Relaxed point defects in BaHfSe3 (Pnma)

Each is one defect in a periodic cell, named by the atoms that it adds and removes. Nearby atoms may have rearranged, and its site needn't be the most stable one. Unless it was free, the lattice is the bulk crystal's, which may come from another functional.

One Se vacancy (Ba12Hf12Se35, charge +2), relaxed in r2SCAN+rVV10:
59
Lattice="-9.049 -4.0032 0 0 -12.0097 0 0 4.0032 14.935" pbc="T T T"
Se -3.003 -11.002 0.07
Se -3.01 -7.007 0.055
Se -3.004 -3.005 0.069
Hf -7.607 -15.019 0.892
Hf -7.608 -11.007 0.888
Hf -7.605 -7.021 0.888
Se -0.265 -9 1.551
Se -0.267 -5.001 1.557
Se -0.263 -1.006 1.565
Ba -3.962 -13.007 2.57
Ba -3.942 -8.997 2.561
Ba -3.961 -4.995 2.564
Se -6.478 -10.987 3.181
Se -6.477 -7.011 3.18
Se -6.503 -3.008 3.215
Se -1.938 -11.021 4.244
Se -1.95 -6.975 4.256
Se -1.993 -3.005 4.286
Ba -8.451 -12.968 4.756
Ba -8.446 -8.989 4.828
Ba -8.476 -5.052 4.775
Se -4.699 -9 5.928
Se -4.791 -5.008 5.956
Se -4.789 -0.999 5.963
Hf -2.98 -10.983 6.517
Hf -2.969 -7.032 6.535
Hf -3.018 -3.004 6.594
Se -7.465 -11.004 7.39
Se -7.464 -7.002 7.394
Se -1.42 -9.043 7.491
Se -1.523 -5 7.546
Se -1.462 -0.969 7.523
Hf -6.021 -9.005 8.351
Hf -5.72 -5.335 8.438
Hf -5.732 -0.675 8.441
Se -4.484 -2.995 8.917
Se -4.147 -10.859 9.1
Se -4.137 -7.166 9.106
Ba -0.579 -7.007 10.114
Ba -0.585 -3.007 10.098
Ba -0.713 0.998 10.181
Se -7.113 -4.961 10.507
Se -7.121 -1.049 10.514
Se -7.083 -9.009 10.647
Se -2.609 -5 11.732
Se -2.624 -8.988 11.786
Se -2.63 -1.033 11.751
Ba -5.168 -3.013 12.346
Ba -5.171 -6.997 12.401
Ba -5.173 0.982 12.402
Se -8.826 -11.013 13.379
Se -8.827 -7.003 13.369
Se -8.835 -3.004 13.371
Hf -1.502 -4.992 14.026
Hf -1.501 -0.999 14.045
Hf -1.495 3.012 14.065
Se -6.09 -9.012 14.889
Se -6.089 -4.999 14.871
Se -6.096 -1.002 14.878

One Se vacancy (Ba12Hf12Se35, charge +1, atomic moments summing to 0.6 μB), relaxed in r2SCAN+rVV10:
59
Lattice="-9.049 -4.0032 0 0 -12.0097 0 0 4.0032 14.935" pbc="T T T"
Se -3.005 -11.002 0.071
Se -3.017 -7.005 0.059
Se -3.013 -3.007 0.072
Hf -7.603 -15.019 0.891
Hf -7.606 -11.009 0.887
Hf -7.602 -7.018 0.889
Se -0.262 -9.002 1.554
Se -0.26 -5.002 1.559
Se -0.26 -1.003 1.567
Ba -3.954 -13.007 2.591
Ba -3.934 -8.996 2.576
Ba -3.952 -4.996 2.586
Se -6.48 -10.985 3.179
Se -6.48 -7.011 3.181
Se -6.503 -3.009 3.213
Se -1.938 -11.017 4.258
Se -1.944 -6.979 4.273
Se -1.983 -3.004 4.297
Ba -8.448 -12.967 4.791
Ba -8.48 -5.05 4.81
Ba -8.443 -8.99 4.881
Se -4.7 -8.999 5.91
Se -4.774 -5.006 5.947
Se -4.785 -1.007 5.95
Hf -2.998 -10.975 6.541
Hf -2.973 -7.039 6.564
Hf -3.024 -3.003 6.618
Se -7.495 -11.001 7.37
Se -7.492 -6.997 7.375
Se -1.408 -9.06 7.504
Se -1.462 -0.963 7.535
Se -1.518 -4.999 7.559
Hf -5.997 -9.003 8.325
Hf -5.745 -5.348 8.404
Hf -5.761 -0.66 8.404
Se -4.496 -2.992 8.915
Se -4.157 -10.866 9.099
Se -4.142 -7.153 9.105
Ba -0.565 -7.007 10.082
Ba -0.569 -3.007 10.069
Ba -0.698 0.998 10.156
Se -7.106 -4.964 10.515
Se -7.116 -1.048 10.52
Se -7.085 -9.009 10.638
Se -2.6 -5 11.733
Se -2.616 -8.991 11.784
Se -2.621 -1.031 11.751
Ba -5.166 -3.013 12.318
Ba -5.174 -7.001 12.372
Ba -5.178 0.985 12.372
Se -8.835 -11.013 13.383
Se -8.83 -7.001 13.37
Se -8.838 -3.006 13.374
Hf -1.504 -4.99 14.026
Hf -1.503 -1 14.046
Hf -1.499 3.007 14.065
Se -6.085 -9.013 14.885
Se -6.09 -4.999 14.866
Se -6.09 -1.002 14.874

One Ba vacancy (Ba11Hf12Se36, charge -2), relaxed in r2SCAN+rVV10:
59
Lattice="-9.049 -4.0032 0 0 -12.0097 0 0 4.0032 14.935" pbc="T T T"
Se -2.99 -10.994 0.073
Se -2.979 -7.005 0.087
Se -3.005 -3.018 0.073
Hf -7.539 -7.042 0.845
Hf -7.548 -15.06 0.881
Hf -7.543 -11.018 0.891
Se -0.21 -9.008 1.552
Se -0.229 -4.998 1.556
Se -0.25 -1.004 1.559
Ba -3.913 -13.006 2.573
Ba -3.921 -8.992 2.578
Ba -3.921 -5.004 2.581
Se -6.447 -11.013 3.205
Se -6.467 -7.002 3.188
Se -6.459 -2.997 3.2
Se -1.944 -11.003 4.282
Se -1.944 -7.005 4.289
Se -1.957 -3.001 4.284
Ba -8.447 -9 4.84
Ba -8.448 -5.006 4.844
Ba -8.442 -13 4.852
Se -4.754 -9.011 5.911
Se -4.77 -5.012 5.896
Se -4.771 -0.992 5.896
Hf -3.057 -11.029 6.575
Hf -3.062 -7.002 6.578
Hf -3.086 -3.01 6.587
Se -7.518 -10.992 7.378
Se -7.508 -7.021 7.376
Se -7.535 -3.003 7.35
Se -1.552 -9.005 7.538
Se -1.545 -5.003 7.531
Se -1.542 -1.009 7.529
Hf -6.014 -9.009 8.365
Hf -6.02 -4.969 8.385
Hf -6.025 -1.03 8.384
Se -4.299 -11.027 9.009
Se -4.304 -6.991 9.015
Se -4.305 -3 9.008
Ba -0.592 -7.013 10.092
Ba -0.555 -3.007 10.076
Ba -0.632 0.995 10.088
Se -7.141 -4.94 10.616
Se -7.153 -1.057 10.613
Se -7.045 -9.017 10.681
Se -2.507 -4.96 11.732
Se -2.523 -1.067 11.733
Se -2.639 -9.003 11.768
Ba -5.108 -6.809 12.321
Ba -5.108 0.788 12.324
Se -8.82 -11.027 13.4
Se -8.781 -7.004 13.397
Se -8.835 -2.994 13.396
Hf -1.493 -4.962 14.03
Hf -1.49 -1.023 14.022
Hf -1.478 2.991 14.04
Se -6.063 -9.013 14.837
Se -6.062 -4.998 14.888
Se -6.065 -1.016 14.897

One Hf vacancy (Ba12Hf11Se36, charge -4), loosely relaxed in r2SCAN+rVV10:
59
Lattice="-9.049 -4.0032 0 0 -12.0097 0 0 4.0032 14.935" pbc="T T T"
Se -2.993 -7.02 0
Se -3.034 -3.024 0.046
Se -2.915 -10.985 0.096
Hf -7.532 -11.084 0.834
Hf -7.574 -6.926 0.833
Se -0.227 -5.012 1.502
Se -0.272 -8.846 1.562
Se -0.314 -1.16 1.559
Ba -4.014 -13.044 2.532
Ba -3.865 -8.977 2.51
Ba -4.078 -4.972 2.532
Se -6.421 -10.946 3.189
Se -6.458 -7.061 3.186
Se -6.388 -2.988 3.305
Se -1.964 -11.014 4.285
Se -1.98 -6.974 4.306
Se -1.972 -3.019 4.301
Ba -8.357 -13.035 4.705
Ba -8.367 -4.96 4.702
Ba -8.468 -9.008 4.787
Se -4.743 -9.004 5.918
Se -4.741 -5.021 5.948
Se -4.731 -0.982 5.942
Hf -3.037 -11.003 6.584
Hf -3.04 -7.012 6.596
Hf -3.042 -3.004 6.578
Se -7.524 -11.013 7.373
Se -7.511 -7.006 7.359
Se -7.525 -2.994 7.387
Se -1.516 -1 7.54
Se -1.51 -9.008 7.553
Se -1.526 -5.002 7.57
Hf -6.021 -4.991 8.334
Hf -6.01 -0.992 8.346
Hf -6.015 -9.013 8.354
Se -4.31 -10.999 9.038
Se -4.31 -7.011 9.028
Se -4.304 -3.006 9.019
Ba -0.642 -2.997 10.115
Ba -0.654 1.001 10.121
Ba -0.663 -7.026 10.181
Se -7.122 -8.998 10.628
Se -7.121 -5.01 10.624
Se -7.116 -1.011 10.627
Se -2.636 -0.986 11.733
Se -2.617 -9.054 11.813
Se -2.554 -4.988 11.783
Ba -5.073 -6.991 12.384
Ba -5.117 -3.026 12.37
Ba -5.282 0.99 12.555
Se -8.812 -6.964 13.345
Se -8.847 -3.042 13.345
Se -8.771 -11.025 13.365
Hf -1.3 -5.051 14.122
Hf -1.527 -1 14.096
Hf -1.336 3.076 14.125
Se -6.01 -8.845 14.797
Se -6.067 -4.999 14.845
Se -6.061 -1.168 14.789

One Hf vacancy (Ba12Hf11Se36, charge -2), relaxed in r2SCAN+rVV10:
59
Lattice="-9.049 -4.0032 0 0 -12.0097 0 0 4.0032 14.935" pbc="T T T"
Se -2.861 -11.026 0.066
Se -3.48 -6.582 0.124
Se -3.011 -2.896 0.114
Hf -7.597 -11.084 0.806
Hf -7.572 -7.119 0.929
Se -9.012 -5.071 1.429
Se -0.554 -8.685 1.503
Se -0.282 -4.974 1.529
Ba -3.864 -8.991 2.516
Ba -4.153 -12.991 2.572
Ba -4.028 -4.858 2.814
Se -6.535 -10.934 3.161
Se -6.421 -7.091 3.211
Se -6.457 -2.971 3.266
Se -1.977 -11.042 4.252
Se -1.983 -6.969 4.316
Se -1.935 -2.917 4.293
Ba -8.429 -13.044 4.711
Ba -8.348 -4.956 4.739
Ba -8.494 -8.99 4.855
Se -4.745 -9.012 5.915
Se -4.747 -0.984 5.938
Se -4.747 -5.007 5.976
Hf -3.035 -11.008 6.561
Hf -3.051 -7.023 6.609
Hf -3.024 -2.974 6.576
Se -7.522 -11.012 7.378
Se -7.518 -7.01 7.38
Se -7.512 -3.002 7.401
Se -1.51 -9.018 7.53
Se -1.509 -0.994 7.545
Se -1.533 -4.995 7.563
Hf -6.029 -5.009 8.349
Hf -6.005 -0.983 8.337
Hf -6.009 -9.017 8.366
Se -4.296 -10.999 9.037
Se -4.291 -7.02 9.046
Se -4.29 -3.009 9.012
Ba -0.629 -7.034 10.099
Ba -0.655 -3.006 10.096
Ba -0.619 0.988 10.068
Se -7.126 -8.989 10.647
Se -7.139 -5.071 10.642
Se -7.099 -1.012 10.639
Se -2.546 -9.067 11.786
Se -2.524 -5.014 11.845
Se -2.657 -0.96 11.753
Ba -5.142 -3.097 12.193
Ba -5.029 -7.035 12.359
Ba -5.198 1.022 12.471
Se -8.634 -11.163 13.301
Se -8.775 -3.054 13.337
Se -0.007 -2.94 13.403
Hf -1.123 -5.346 14.008
Hf -1.526 -0.849 14.054
Hf -1.335 2.959 14.119
Se -6.128 -8.864 14.777
Se -6.072 -5.062 14.79
Se -5.609 -1.37 14.891

One Hf vacancy (Ba12Hf11Se36, charge -3, atomic moments summing to 0.6 μB), relaxed in r2SCAN+rVV10:
59
Lattice="-9.049 -4.0032 0 0 -12.0097 0 0 4.0032 14.935" pbc="T T T"
Se -2.922 -10.983 0.092
Se -2.947 -7.025 0.083
Se -3.021 -3.022 0.058
Hf -7.508 -11.056 0.82
Hf -7.572 -6.932 0.864
Se -0.212 -5.008 1.514
Se -0.26 -8.855 1.55
Se -0.274 -1.14 1.553
Ba -3.991 -13.026 2.536
Ba -3.899 -8.989 2.538
Ba -4.05 -4.971 2.559
Se -6.434 -10.96 3.184
Se -6.457 -7.045 3.203
Se -6.435 -2.967 3.26
Se -1.964 -11.01 4.275
Se -1.985 -6.975 4.288
Se -1.976 -3.014 4.29
Ba -8.396 -13.014 4.737
Ba -8.401 -4.974 4.729
Ba -8.469 -9.004 4.799
Se -4.759 -9.009 5.911
Se -4.759 -5.01 5.924
Se -4.749 -0.987 5.925
Hf -3.043 -11.005 6.574
Hf -3.049 -7.019 6.583
Hf -3.047 -3.004 6.573
Se -7.532 -11.01 7.378
Se -7.522 -7.008 7.366
Se -7.535 -2.996 7.381
Se -1.522 -9.006 7.543
Se -1.527 -0.999 7.534
Se -1.539 -5.008 7.552
Hf -6.028 -4.987 8.333
Hf -6.019 -0.989 8.349
Hf -6.019 -9.009 8.357
Se -4.308 -11.008 9.032
Se -4.31 -7.004 9.021
Se -4.305 -3.004 9.017
Ba -0.636 -3.002 10.101
Ba -0.657 0.997 10.115
Ba -0.656 -7.03 10.166
Se -7.12 -9.003 10.636
Se -7.125 -5.011 10.624
Se -7.119 -1.013 10.637
Se -2.614 -9.057 11.815
Se -2.562 -4.993 11.777
Se -2.632 -0.996 11.759
Ba -5.081 -6.998 12.366
Ba -5.119 -3.036 12.352
Ba -5.262 0.992 12.543
Se -8.822 -6.967 13.339
Se -8.763 -11.031 13.374
Se -8.83 -3.03 13.352
Hf -1.303 -5.081 14.073
Hf -1.494 -0.972 14.094
Hf -1.349 3.064 14.123
Se -6.017 -8.846 14.805
Se -6.054 -4.995 14.837
Se -5.976 -1.187 14.828

One Hf vacancy (Ba12Hf11Se36, charge -1, atomic moments summing to 0.6 μB), loosely relaxed in r2SCAN+rVV10:
59
Lattice="-9.049 -4.0032 0 0 -12.0097 0 0 4.0032 14.935" pbc="T T T"
Se -2.839 -11.019 0.071
Se -3.447 -6.583 0.112
Se -2.966 -2.874 0.14
Hf -7.59 -11.083 0.827
Hf -7.532 -7.128 0.952
Se -8.919 -4.997 1.449
Se -0.55 -8.671 1.517
Se -0.262 -4.954 1.536
Ba -4.09 -12.95 2.531
Ba -3.866 -8.99 2.522
Ba -3.945 -4.907 2.787
Se -6.528 -10.972 3.18
Se -6.402 -7.074 3.239
Se -6.54 -3.013 3.159
Se -1.98 -11.049 4.245
Se -1.983 -6.971 4.323
Se -1.96 -2.931 4.282
Ba -8.513 -13.005 4.747
Ba -8.436 -5.027 4.797
Ba -8.481 -8.995 4.856
Se -4.77 -9.016 5.909
Se -4.777 -5 5.944
Se -4.792 -1.028 5.884
Hf -3.064 -11.012 6.546
Hf -3.071 -7.03 6.608
Hf -3.037 -2.995 6.575
Se -7.539 -11.019 7.376
Se -7.534 -7.015 7.392
Se -7.53 -3.013 7.369
Se -1.54 -9.029 7.519
Se -1.551 -0.998 7.541
Se -1.555 -5.003 7.553
Hf -6.03 -0.995 8.332
Hf -6.023 -9.022 8.367
Hf -6.039 -5.009 8.355
Se -4.312 -11.026 9.009
Se -4.305 -7.015 9.037
Se -4.302 -3.011 9.005
Ba -0.627 -7.028 10.101
Ba -0.656 -3.008 10.101
Ba -0.619 0.99 10.066
Se -7.14 -5.065 10.643
Se -7.105 -1.014 10.633
Se -7.118 -8.99 10.654
Se -2.535 -9.063 11.798
Se -2.65 -0.948 11.76
Se -2.518 -5.01 11.859
Ba -5.136 -3.09 12.19
Ba -5.026 -7.03 12.368
Ba -5.192 1.026 12.476
Se -8.616 -11.152 13.306
Se -9.027 -6.927 13.415
Se -8.749 -3.031 13.363
Hf -1.104 -5.325 14.009
Hf -1.502 -0.835 14.046
Hf -1.32 2.99 14.102
Se -6.118 -8.874 14.803
Se -6.057 -5.054 14.811
Se -5.574 -1.363 14.903

One interstitial Se atom (Ba12Hf12Se37, charge -2), loosely relaxed in r2SCAN+rVV10:
61
Lattice="-9.049 -4.0032 0 0 -12.0097 0 0 4.0032 14.935" pbc="T T T"
Se -2.94 -6.992 0.116
Se -2.94 -3.016 0.133
Hf -7.351 -10.934 0.732
Hf -7.322 -7.066 0.751
Hf -7.83 -15.02 0.972
Se -1.409 -11.034 1.35
Se -0.063 -5.004 1.507
Se -0.032 -8.596 1.582
Se -0.005 -1.429 1.617
Ba -3.949 -12.989 2.558
Ba -3.817 -9.032 2.585
Ba -3.92 -4.979 2.557
Se -6.336 -10.954 3.136
Se -6.302 -7.06 3.148
Se -6.487 -2.997 3.188
Se -1.92 -6.978 4.285
Se -1.932 -2.994 4.29
Se -1.881 -11.019 4.467
Ba -8.389 -12.972 4.817
Ba -8.382 -8.994 4.765
Ba -8.378 -5.033 4.826
Se -4.745 -9.017 5.906
Se -4.757 -4.991 5.889
Se -4.75 -0.997 5.922
Hf -3.033 -7.013 6.562
Hf -3.027 -3.01 6.576
Hf -3.069 -11.029 6.668
Se -7.535 -11.014 7.354
Se -7.537 -7.011 7.365
Se -7.54 -2.979 7.358
Se -1.531 -5.009 7.534
Se -1.545 -8.976 7.567
Se -1.543 -1.02 7.591
Hf -6.041 -9.015 8.309
Hf -6.034 -4.97 8.308
Hf -6.03 -0.988 8.363
Se -4.33 -6.998 8.965
Se -4.312 -3.006 9.003
Se -4.324 -10.998 9.067
Ba -0.724 -7.024 10.146
Ba -0.652 -3.018 10.129
Ba -0.647 1.03 10.129
Se -7.191 -9.097 10.566
Se -7.164 -4.93 10.574
Se -7.11 -0.982 10.641
Se -2.564 -9.043 11.811
Se -2.57 -4.997 11.803
Se -2.556 -0.982 11.786
Ba -5.311 -7.04 12.035
Ba -5.036 -2.972 12.3
Ba -5.085 1.022 12.414
Se -8.781 -11.021 13.371
Se -8.807 -7.032 13.364
Se -8.805 -2.976 13.387
Hf -1.348 -0.994 14.072
Hf -1.549 -5.187 14.291
Hf -1.526 3.147 14.293
Se -3.472 -7.052 14.427
Se -5.91 -4.997 14.653
Se -6.083 -9.092 14.846
Se -6.009 -0.954 14.836

One interstitial Ba atom (Ba13Hf12Se36, charge +2), loosely relaxed in r2SCAN+rVV10:
61
Lattice="-9.049 -4.0032 0 0 -12.0097 0 0 4.0032 14.935" pbc="T T T"
Se -8.262 -13.042 0.19
Se -2.779 -10.735 0.229
Se -2.767 -7.181 0.2
Se -3.001 -3.091 0.19
Hf -7.424 -10.682 0.642
Hf -7.447 -3.405 0.696
Hf -7.678 -7.027 0.866
Se -0.208 -5.052 1.562
Se -0.255 -0.987 1.564
Ba -0.996 -9.008 2.43
Ba -3.99 -13.008 2.68
Ba -3.991 -5.017 2.676
Ba -4.474 -9.064 2.856
Se -6.834 -11.183 3.107
Se -6.726 -2.891 3.091
Se -6.648 -6.931 3.231
Se -1.994 -2.999 4.303
Se -2.061 -11.023 4.417
Se -2.055 -6.986 4.403
Ba -8.518 -4.964 4.94
Ba -8.523 -8.999 4.951
Ba -8.291 -13.01 5.402
Se -4.836 -4.989 5.937
Se -4.872 -9.013 6.03
Se -4.853 -0.996 5.965
Hf -3.104 -3.023 6.596
Hf -3.167 -11.023 6.736
Hf -3.166 -6.995 6.708
Se -7.551 -6.994 7.447
Se -7.532 -10.963 7.557
Se -1.645 -9.009 7.634
Se -1.603 -5.009 7.56
Se -7.56 -3.044 7.561
Se -1.611 -0.985 7.562
Hf -6.033 -5.014 8.424
Hf -6.077 -8.958 8.494
Hf -5.975 -1.019 8.494
Se -4.29 -3.012 9.045
Se -4.339 -10.995 9.133
Se -4.324 -7.001 9.105
Ba -0.6 -2.95 10.017
Ba -0.585 -7.057 10.068
Ba -0.655 0.996 10.15
Se -7.114 -4.962 10.693
Se -7.108 -1.053 10.727
Se -7.165 -8.98 10.773
Se -2.55 -4.997 11.536
Se -2.668 -8.998 11.761
Se -2.639 -1.006 11.784
Ba -5.09 -6.941 12.315
Ba -5.054 -3.022 12.263
Ba -5.142 1 12.38
Se -8.855 -11.351 13.248
Se -8.775 -6.705 13.205
Se -8.91 -2.969 13.418
Hf -1.388 -4.999 13.738
Hf -1.515 -0.989 14.052
Hf -1.665 2.974 14.074
Se -5.405 -8.854 14.78
Se -5.893 -4.812 14.837
Se -5.889 -1.23 14.853

One interstitial Hf atom (Ba12Hf13Se36, charge +4), loosely relaxed in r2SCAN+rVV10:
61
Lattice="-9.049 -4.0032 0 0 -12.0097 0 0 4.0032 14.935" pbc="T T T"
Se -2.988 -6.958 0.063
Se -2.993 -3.039 0.087
Se -3.153 -11.009 0.17
Hf -7.153 -3.068 0.736
Hf -7.477 -10.854 0.845
Hf -7.468 -7.153 0.839
Se -0.2 -4.995 1.517
Se -0.177 -8.753 1.584
Se -0.155 -1.221 1.571
Hf -1.197 -10.993 1.675
Ba -4.126 -13.104 2.703
Ba -4.104 -8.89 2.691
Ba -3.85 -5.003 2.673
Se -6.491 -10.992 3.153
Se -6.513 -6.943 3.154
Se -6.576 -3.066 3.167
Se -1.94 -11.004 4.102
Se -1.922 -7.036 4.26
Se -1.935 -2.961 4.254
Ba -8.475 -8.996 4.886
Ba -8.384 -12.97 4.957
Ba -8.426 -5.032 4.981
Se -4.778 -9.02 5.892
Se -4.776 -5.006 5.877
Se -4.78 -0.987 5.893
Hf -3.057 -7.006 6.538
Hf -3.058 -3.023 6.54
Hf -3.149 -11.016 6.705
Se -7.493 -11.005 7.405
Se -7.492 -7.009 7.398
Se -7.484 -3.003 7.399
Se -1.542 -9.045 7.453
Se -1.546 -5.004 7.49
Se -1.559 -0.969 7.478
Hf -6.029 -8.976 8.349
Hf -5.953 -5.003 8.355
Hf -6.019 -1.024 8.363
Se -4.273 -11.003 9.024
Se -4.258 -7.024 9
Se -4.256 -2.995 8.997
Ba -0.584 -7.016 9.967
Ba -0.589 -3.014 9.976
Ba -0.565 1.005 9.995
Se -7.107 -4.999 10.621
Se -7.12 -9.054 10.655
Se -7.1 -0.972 10.666
Se -2.547 -8.967 11.746
Se -2.549 -5.054 11.747
Se -2.523 -1 11.705
Ba -5.168 -7.019 12.177
Ba -5.07 -3.005 12.188
Ba -5.045 0.992 12.226
Se -8.754 -6.958 13.323
Se -8.753 -3.047 13.322
Se -9.012 -11.01 13.759
Hf -1.457 -4.735 13.947
Hf -1.453 2.737 13.949
Hf -1.47 -0.997 13.987
Se -6.021 -8.974 14.797
Se -5.938 -4.995 14.783
Se -5.965 -1.083 14.781

One interstitial Hf atom (Ba12Hf13Se36, charge +3, atomic moments summing to 0.7 μB), loosely relaxed in r2SCAN+rVV10:
61
Lattice="-9.049 -4.0032 0 0 -12.0097 0 0 4.0032 14.935" pbc="T T T"
Se -2.995 -6.965 0.052
Se -3.005 -3.042 0.066
Se -3.059 -11.007 0.176
Hf -7.263 -3.039 0.75
Hf -7.478 -10.861 0.834
Hf -7.47 -7.125 0.829
Se -0.191 -4.999 1.506
Se -0.192 -8.688 1.569
Se -0.189 -1.311 1.563
Hf -1.071 -11.002 1.723
Ba -3.894 -4.996 2.643
Ba -4.12 -13.083 2.663
Ba -4.074 -8.914 2.661
Se -6.486 -10.978 3.158
Se -6.499 -6.969 3.16
Se -6.584 -3.048 3.181
Se -1.906 -11.006 4.143
Se -1.937 -7.024 4.265
Se -1.953 -2.968 4.258
Ba -8.378 -12.959 4.944
Ba -8.478 -8.993 4.869
Ba -8.411 -5.042 4.962
Se -4.767 -9.023 5.89
Se -4.775 -5.008 5.881
Se -4.77 -0.981 5.89
Hf -3.057 -7.006 6.546
Hf -3.062 -3.024 6.545
Hf -3.132 -11.014 6.7
Se -7.499 -11.001 7.41
Se -7.496 -7.01 7.4
Se -7.489 -3.005 7.399
Se -1.537 -9.036 7.468
Se -1.545 -5.004 7.497
Se -1.553 -0.977 7.485
Hf -6.023 -8.977 8.347
Hf -5.956 -5.003 8.358
Hf -6.018 -1.022 8.357
Se -4.279 -11.007 9.028
Se -4.264 -7.022 9.009
Se -4.265 -2.993 9.004
Ba -0.593 -7.015 10
Ba -0.593 -3.013 9.991
Ba -0.571 1.001 10.005
Se -7.114 -9.048 10.649
Se -7.105 -5.003 10.623
Se -7.104 -0.976 10.654
Se -2.568 -8.993 11.734
Se -2.565 -5.036 11.737
Se -2.536 -1 11.704
Ba -5.156 -7.022 12.215
Ba -5.083 -2.996 12.223
Ba -5.078 0.986 12.278
Se -8.765 -6.966 13.316
Se -8.771 -3.045 13.316
Se -8.986 -11.015 13.649
Hf -1.455 -4.77 13.948
Hf -1.457 2.762 13.949
Hf -1.479 -1.004 13.995
Se -5.999 -8.955 14.799
Se -5.924 -4.998 14.771
Se -5.974 -1.085 14.798

Se in place of one Ba atom (Ba11Hf12Se37, charge +2), relaxed in r2SCAN+rVV10:
60
Lattice="-9.049 -4.0032 0 0 -12.0097 0 0 4.0032 14.935" pbc="T T T"
Se -3.062 -10.982 0.063
Se -3.076 -3.039 0.08
Hf -7.595 -6.992 0.815
Hf -7.619 -15.083 0.854
Hf -7.537 -11.007 0.882
Se -0.306 -1.01 1.528
Se -0.27 -8.999 1.65
Se -0.267 -5.016 1.645
Ba -3.958 -13.009 2.589
Ba -4.007 -8.999 2.626
Ba -4.023 -5.006 2.616
Se -6.501 -11.043 3.21
Se -6.541 -6.996 3.151
Se -6.527 -2.986 3.15
Se -1.903 -3.009 4.221
Se -1.979 -11.013 4.278
Se -1.981 -6.989 4.282
Ba -8.44 -4.977 4.844
Ba -8.477 -13.017 4.903
Ba -8.43 -9.018 4.872
Se -4.754 -9.005 5.936
Se -4.709 -4.924 6.007
Se -4.707 -1.076 6.006
Hf -2.88 -2.998 6.505
Hf -3.048 -11.019 6.565
Hf -3.046 -6.997 6.572
Se -7.514 -10.971 7.403
Se -7.483 -7.04 7.376
Se -7.444 -3.001 7.424
Se -1.537 -9.007 7.533
Se -1.483 -0.998 7.543
Se -1.499 -4.999 7.561
Hf -5.92 -9.012 8.4
Hf -6.081 -5.116 8.397
Hf -6.102 -0.879 8.403
Se -4.345 -2.992 9.027
Se -4.268 -11.036 9.055
Se -4.272 -6.988 9.064
Ba -0.563 -7.053 10.014
Ba -0.38 -2.994 10.017
Ba -0.553 1.03 10.001
Se -7.083 -9.035 10.664
Se -7.063 -4.897 10.692
Se -7.092 -1.071 10.689
Se -3.971 -3.004 11.478
Se -2.653 -9.005 11.735
Se -2.586 -4.928 11.75
Se -2.568 -1.082 11.745
Ba -5.228 -6.924 12.371
Ba -5.209 0.912 12.354
Se -8.962 -10.955 13.337
Se -8.985 -3.072 13.327
Se -8.88 -7.013 13.413
Hf -1.563 2.995 14.031
Hf -1.456 -4.948 14.325
Hf -1.452 -1.029 14.315
Se -6.173 -1.023 14.794
Se -6.127 -9.022 14.859
Se -6.134 -4.996 14.878
Se -3.126 -3 14.93

Se in place of one Ba atom (Ba11Hf12Se37, charge -2), loosely relaxed in r2SCAN+rVV10:
60
Lattice="-9.049 -4.0032 0 0 -12.0097 0 0 4.0032 14.935" pbc="T T T"
Se -3.033 -11.009 0.062
Se -3.047 -2.951 0.085
Se -3.01 -6.8 0.359
Hf -7.614 -15.029 0.853
Hf -7.608 -11.003 0.874
Hf -7.564 -6.979 0.868
Se -0.318 -8.994 1.5
Se -0.26 -4.948 1.568
Se -0.289 -0.975 1.557
Ba -3.952 -12.976 2.564
Ba -3.968 -8.989 2.589
Ba -4.024 -4.894 2.669
Se -6.506 -11.016 3.191
Se -6.491 -6.978 3.208
Se -6.54 -2.934 3.19
Se -1.969 -11 4.263
Se -1.983 -6.976 4.263
Se -1.952 -2.97 4.282
Ba -8.506 -12.981 4.829
Ba -8.47 -8.992 4.834
Ba -8.465 -4.984 4.843
Se -4.761 -9.006 5.892
Se -4.779 -5.005 5.908
Se -4.753 -1.015 5.887
Hf -3.071 -11.03 6.559
Hf -3.065 -6.996 6.561
Hf -3.066 -3.023 6.584
Se -7.466 -11.026 7.327
Se -7.523 -2.996 7.34
Se -7.524 -7.017 7.364
Se -1.549 -9.016 7.499
Se -1.526 -5.026 7.517
Se -1.548 -0.998 7.524
Hf -6.009 -9.006 8.342
Hf -6.03 -4.983 8.387
Hf -5.968 -1.061 8.37
Se -4.292 -11.02 8.996
Se -4.327 -7.008 8.98
Se -4.266 -3.028 9.015
Ba -0.371 -7.152 9.946
Ba -0.588 -3.002 10.06
Ba -0.596 1.006 10.068
Se -7.147 -4.957 10.618
Se -7.036 -1.134 10.631
Se -7.059 -9.009 10.654
Se -2.353 -5.35 11.401
Se -2.626 -9.018 11.733
Se -2.489 -0.921 11.738
Ba -5.107 -6.807 12.34
Ba -5.109 0.835 12.329
Se -3.575 -3.848 12.962
Se -8.865 -10.996 13.367
Se -8.889 -6.969 13.388
Se -8.83 -2.949 13.401
Hf -1.581 -4.954 13.987
Hf -1.512 3.03 14.016
Hf -1.484 -0.89 14.052
Se -6.119 -8.989 14.827
Se -6.147 -4.993 14.932
Se -6.089 -0.965 14.908
